Relaxed surfaces of Mn5O8 (C2/m)

Miller indices refer to the conventional cell with roughly a = 10.4 Å, b = 5.7 Å, c = 4.9 Å, beta = 109.5°. A slab's termination, or an adsorbate's site, needn't be the most stable one. Unless it was free, the lattice is the bulk crystal's, which may come from another functional.

A (100) slab (10 Mn and 16 O atoms), relaxed in r2SCAN:
26
Lattice="4.8458 0 0 0 5.6941 0 0 0 23.3686" pbc="T T F"
Mn 0.717 0 7.645
O 2.552 0 8.143
O 4.697 1.572 8.222
O 4.697 4.122 8.222
O 2.303 2.847 8.277
Mn 3.151 1.395 9.235
Mn 3.151 4.299 9.235
Mn 0.727 2.847 9.267
O 3.837 0 10.259
O 1.6 1.537 10.325
O 3.914 2.847 10.27
O 1.6 4.157 10.325
Mn 0.687 0 11.385
Mn 2.449 2.847 11.982
O 1.536 1.31 13.044
O 1.536 4.384 13.044
O 4.068 0 13.099
O 4.144 2.847 13.11
Mn 2.41 0 14.101
Mn 4.831 1.452 14.134
Mn 4.831 4.242 14.134
O 0.834 0 15.091
O 3.285 1.274 15.147
O 3.285 4.42 15.147
O 0.585 2.847 15.226
Mn 2.421 2.847 15.722

A (100) slab with H added as an adsorbate (1 H, 20 Mn and 32 O atoms, net moment 0.9 μB), relaxed in r2SCAN with the first 28 atoms held:
53
Lattice="4.8458 5.6941 0 -4.8458 5.6941 0 0 0 23.3686" pbc="T T F"
Mn -4.129 5.694 6.395
Mn 0.717 5.694 6.395
O -2.294 5.694 6.893
O 2.552 5.694 6.893
O -0.148 1.572 6.972
O 2.303 2.847 7.027
O -0.148 4.122 6.972
O -0.148 7.266 6.972
O 2.303 8.541 7.027
O -0.148 9.816 6.972
Mn 0.727 2.847 8.017
Mn -1.694 4.299 7.985
Mn 3.151 4.299 7.985
Mn -1.694 7.089 7.985
Mn 3.151 7.089 7.985
Mn 0.727 8.541 8.017
O -0.931 2.847 9.02
O -1.008 5.694 9.009
O 3.837 5.694 9.009
O -0.931 8.541 9.02
O -3.245 4.157 9.075
O 1.6 4.157 9.075
O -3.245 7.231 9.075
O 1.6 7.231 9.075
Mn -4.159 5.694 10.135
Mn 0.687 5.694 10.135
Mn -2.396 2.847 10.732
Mn -2.396 8.541 10.732
O -3.295 4.362 11.839
O 1.523 4.396 11.763
O -3.318 6.994 11.788
O 1.529 7.009 11.815
O -0.76 2.85 11.928
O -0.79 5.7 11.872
O 4.064 5.691 11.868
O -0.729 8.544 11.883
Mn -2.473 5.726 12.821
Mn -0.038 1.454 12.912
Mn 0.045 4.245 12.878
Mn 2.399 5.682 12.868
Mn -0.022 7.135 12.888
Mn -0.033 9.935 12.901
O 3.268 4.412 13.914
O -4.017 5.694 13.852
O 0.821 5.714 13.874
O -1.577 6.93 13.941
O 0.61 2.845 13.988
O 3.298 6.932 13.954
O 0.543 8.543 14.014
O -1.546 4.462 14.092
Mn -2.411 8.531 14.5
Mn 2.361 8.452 14.484
H -1.248 5.121 14.739

A (100) slab with H added as an adsorbate (1 H, 20 Mn and 32 O atoms, net moment 0.9 μB), relaxed in r2SCAN with the first 28 atoms held:
53
Lattice="4.8458 5.6941 0 -4.8458 5.6941 0 0 0 23.3686" pbc="T T F"
Mn -4.129 5.694 6.395
Mn 0.717 5.694 6.395
O -2.294 5.694 6.893
O 2.552 5.694 6.893
O -0.148 1.572 6.972
O 2.303 2.847 7.027
O -0.148 4.122 6.972
O -0.148 7.266 6.972
O 2.303 8.541 7.027
O -0.148 9.816 6.972
Mn 0.727 2.847 8.017
Mn -1.694 4.299 7.985
Mn 3.151 4.299 7.985
Mn -1.694 7.089 7.985
Mn 3.151 7.089 7.985
Mn 0.727 8.541 8.017
O -0.931 2.847 9.02
O -1.008 5.694 9.009
O 3.837 5.694 9.009
O -0.931 8.541 9.02
O -3.245 4.157 9.075
O 1.6 4.157 9.075
O -3.245 7.231 9.075
O 1.6 7.231 9.075
Mn -4.159 5.694 10.135
Mn 0.687 5.694 10.135
Mn -2.396 2.847 10.732
Mn -2.396 8.541 10.732
O -0.694 2.849 11.844
O -3.285 4.385 11.822
O 1.556 4.39 11.798
O -3.284 7.005 11.823
O 1.555 6.998 11.798
O -0.693 8.54 11.845
O -0.773 5.694 11.853
O 4.094 5.694 11.857
Mn -2.351 5.694 12.838
Mn -0.022 1.513 12.852
Mn 0.025 4.254 12.904
Mn 2.437 5.694 12.851
Mn 0.024 7.132 12.904
Mn -0.023 9.877 12.852
O -1.538 4.431 13.922
O 3.318 4.421 13.907
O -4.008 5.694 13.898
O 0.877 5.695 13.862
O -1.537 6.957 13.923
O 3.318 6.968 13.906
O 0.604 2.838 14.004
O 0.603 8.55 14.002
Mn -2.402 2.844 14.448
Mn -2.401 8.544 14.449
H -4.093 5.696 14.856

A (100) slab (20 Mn and 32 O atoms), relaxed in r2SCAN with the first 28 atoms held:
52
Lattice="4.8458 5.6941 0 -4.8458 5.6941 0 0 0 23.3686" pbc="T T F"
Mn -4.129 5.694 6.395
Mn 0.717 5.694 6.395
O -2.294 5.694 6.893
O 2.552 5.694 6.893
O -0.148 1.572 6.972
O 2.303 2.847 7.027
O -0.148 4.122 6.972
O -0.148 7.266 6.972
O 2.303 8.541 7.027
O -0.148 9.816 6.972
Mn 0.727 2.847 8.017
Mn -1.694 4.299 7.985
Mn 3.151 4.299 7.985
Mn -1.694 7.089 7.985
Mn 3.151 7.089 7.985
Mn 0.727 8.541 8.017
O -0.931 2.847 9.02
O -1.008 5.694 9.009
O 3.837 5.694 9.009
O -0.931 8.541 9.02
O -3.245 4.157 9.075
O 1.6 4.157 9.075
O -3.245 7.231 9.075
O 1.6 7.231 9.075
Mn -4.159 5.694 10.135
Mn 0.687 5.694 10.135
Mn -2.396 2.847 10.732
Mn -2.396 8.541 10.732
O -3.312 4.384 11.794
O 1.534 4.386 11.792
O -0.78 5.694 11.848
O 4.066 5.694 11.848
O -3.311 7.002 11.792
O 1.534 7.004 11.794
O -0.7 2.848 11.857
O -0.703 8.542 11.859
Mn -0.016 1.453 12.882
Mn -0.017 4.242 12.882
Mn -2.438 5.694 12.851
Mn 2.408 5.694 12.851
Mn -0.017 7.147 12.882
Mn -0.017 9.937 12.883
O -4.014 5.694 13.84
O 0.831 5.694 13.84
O -1.563 4.418 13.894
O 3.282 4.42 13.895
O -1.565 6.969 13.895
O 3.282 6.971 13.894
O 0.587 2.848 13.972
O 0.581 8.542 13.976
Mn 2.422 2.847 14.476
Mn 2.417 8.542 14.471

A (100) slab (20 Mn and 32 O atoms), relaxed in HSE06+D4 with the first 28 atoms held:
52
Lattice="4.8458 5.6941 0 -4.8458 5.6941 0 0 0 23.3686" pbc="T T F"
Mn -4.129 5.694 6.395
Mn 0.717 5.694 6.395
O -2.294 5.694 6.893
O 2.552 5.694 6.893
O -0.148 1.572 6.972
O 2.303 2.847 7.027
O -0.148 4.122 6.972
O -0.148 7.266 6.972
O 2.303 8.541 7.027
O -0.148 9.816 6.972
Mn 0.727 2.847 8.017
Mn -1.694 4.299 7.985
Mn 3.151 4.299 7.985
Mn -1.694 7.089 7.985
Mn 3.151 7.089 7.985
Mn 0.727 8.541 8.017
O -0.931 2.847 9.02
O -1.008 5.694 9.009
O 3.837 5.694 9.009
O -0.931 8.541 9.02
O -3.245 4.157 9.075
O 1.6 4.157 9.075
O -3.245 7.231 9.075
O 1.6 7.231 9.075
Mn -4.159 5.694 10.135
Mn 0.687 5.694 10.135
Mn -2.396 2.847 10.732
Mn -2.396 8.541 10.732
O -3.313 4.392 11.816
O 1.533 4.392 11.816
O -3.313 6.996 11.816
O 1.533 6.996 11.816
O -0.669 2.847 11.864
O -0.784 5.694 11.863
O 4.062 5.694 11.863
O -0.669 8.541 11.864
Mn -2.436 5.694 12.849
Mn 2.41 5.694 12.849
Mn -0.014 1.45 12.879
Mn -0.014 4.244 12.879
Mn -0.014 7.144 12.879
Mn -0.014 9.938 12.879
O -4.009 5.694 13.827
O 0.837 5.694 13.827
O -1.552 4.431 13.875
O 3.293 4.431 13.875
O -1.552 6.957 13.875
O 3.293 6.957 13.875
O 0.564 2.847 13.961
O 0.564 8.541 13.961
Mn -2.422 2.847 14.478
Mn 2.424 2.847 14.478

A (100) slab with H added as an adsorbate (1 H, 20 Mn and 32 O atoms, net moment 1 μB), relaxed in HSE06+D4 with the first 28 atoms held:
53
Lattice="4.8458 5.6941 0 -4.8458 5.6941 0 0 0 23.3686" pbc="T T F"
Mn -4.129 5.694 6.395
Mn 0.717 5.694 6.395
O -2.294 5.694 6.893
O 2.552 5.694 6.893
O -0.148 1.572 6.972
O 2.303 2.847 7.027
O -0.148 4.122 6.972
O -0.148 7.266 6.972
O 2.303 8.541 7.027
O -0.148 9.816 6.972
Mn 0.727 2.847 8.017
Mn -1.694 4.299 7.985
Mn 3.151 4.299 7.985
Mn -1.694 7.089 7.985
Mn 3.151 7.089 7.985
Mn 0.727 8.541 8.017
O -0.931 2.847 9.02
O -1.008 5.694 9.009
O 3.837 5.694 9.009
O -0.931 8.541 9.02
O -3.245 4.157 9.075
O 1.6 4.157 9.075
O -3.245 7.231 9.075
O 1.6 7.231 9.075
Mn -4.159 5.694 10.135
Mn 0.687 5.694 10.135
Mn -2.396 2.847 10.732
Mn -2.396 8.541 10.732
O 1.545 4.407 11.776
O -3.316 6.999 11.825
O 1.521 7.002 11.832
O -0.743 2.799 11.916
O -3.288 4.379 11.862
O -0.811 5.732 11.882
O 4.063 5.68 11.875
O -0.684 8.544 11.883
Mn -2.473 5.738 12.822
Mn 2.396 5.676 12.849
Mn -0.047 1.461 12.909
Mn 0.035 4.24 12.881
Mn -0.019 7.132 12.886
Mn -0.028 9.937 12.898
O -4.009 5.687 13.84
O 3.278 4.416 13.879
O 0.849 5.736 13.856
O -1.564 6.929 13.928
O 3.293 6.911 13.918
O 0.551 2.801 14.015
O 0.533 8.546 13.994
O -1.562 4.484 14.079
Mn 2.4 2.844 14.484
Mn 2.378 8.46 14.46
H -1.262 5.149 14.713
